Relaxed point defects in Cd3IrO6 (R-3)

Each is one defect in a periodic cell, named by the atoms that it adds and removes. Nearby atoms may have rearranged, and its site needn't be the most stable one. Unless it was free, the lattice is the bulk crystal's, which may come from another functional.

One O vacancy (Cd24Ir8O47, net moment 2 μB), relaxed in r2SCAN:
79
Lattice="0 0 -11.0277 -9.1572 5.2869 -3.6759 0 10.5739 3.6759" pbc="T T T"
O -8.19 6.468 -13.628
Cd -6.943 4.995 -12.326
O -8.589 8.856 -11.891
O -3.651 3.958 -11.821
O -8.175 11.674 -11.725
O -7.336 5.043 -10.127
O -3.904 6.542 -9.948
O -6.039 8.164 -9.893
O -3.612 9.178 -9.929
O -8.574 14.444 -9.933
Cd -8.178 8.728 -9.779
Cd -3.192 4.416 -9.706
Cd -7.749 12.404 -9.666
Ir -0.016 5.208 -9.164
Ir -9.086 5.294 -9.212
Cd -0.871 1.995 -8.756
Cd -5.899 6.173 -8.786
Cd -2.326 7.624 -8.713
Cd -5.39 10.059 -8.713
O -3.014 2.428 -8.486
O -5.126 4.066 -8.516
O -7.577 10.472 -8.53
O -8.374 6.788 -8.414
O -1.628 5.409 -8.155
O -3.956 11.751 -8.154
O -6.236 13.424 -8.188
Ir -4.579 2.655 -7.354
O -5.617 6.688 -6.642
O -2.969 7.712 -6.605
O -5.181 9.458 -6.571
O -8.564 9.156 -6.265
O -1.53 10.789 -6.306
O -3.677 3.878 -6.156
Cd -7.762 7.116 -6.106
O -8.304 11.792 -6.069
Cd -6.813 13.46 -6.051
Cd -2.248 5.606 -6.014
Cd -3.72 11.14 -6.032
Ir -4.581 7.946 -5.562
Cd -1.392 8.822 -5.124
O -0.879 4.078 -5.027
Cd -5.471 4.748 -5.038
O -7.645 5.09 -5.008
Cd -6.932 10.289 -5.023
Cd -2.375 2.443 -4.94
O -5.495 12.001 -4.867
O -0.616 6.77 -4.771
O -8.759 14.288 -4.676
O -3.987 6.432 -4.542
O -6.176 8.175 -4.517
O -3.518 9.216 -4.502
Ir -9.143 5.287 -3.78
Ir -0.011 5.296 -3.697
O -0.854 10.586 -3.437
O -5.231 4.146 -2.901
O -7.567 10.335 -2.861
O -2.952 2.463 -2.846
O -1.595 5.393 -2.523
O -4.026 11.848 -2.482
O -6.152 13.411 -2.542
Cd -3.751 5.836 -2.398
Cd -6.809 8.208 -2.386
Cd -3.159 9.819 -2.393
Cd -8.301 13.73 -2.384
Ir -4.596 2.662 -1.842
Cd -1.42 3.46 -1.376
O -0.555 1.42 -1.293
O -3.017 7.814 -1.307
Cd -5.981 11.43 -1.344
O -5.483 6.724 -1.207
Cd -0.95 7.074 -1.195
O -5.167 9.359 -1.238
O -1.706 10.887 -0.975
Ir -4.533 7.969 -0.074
O -0.998 4.009 0.738
O -5.529 11.928 0.771
O -0.596 6.816 0.914
Cd -2.223 10.894 1.209
O -0.927 9.362 2.409
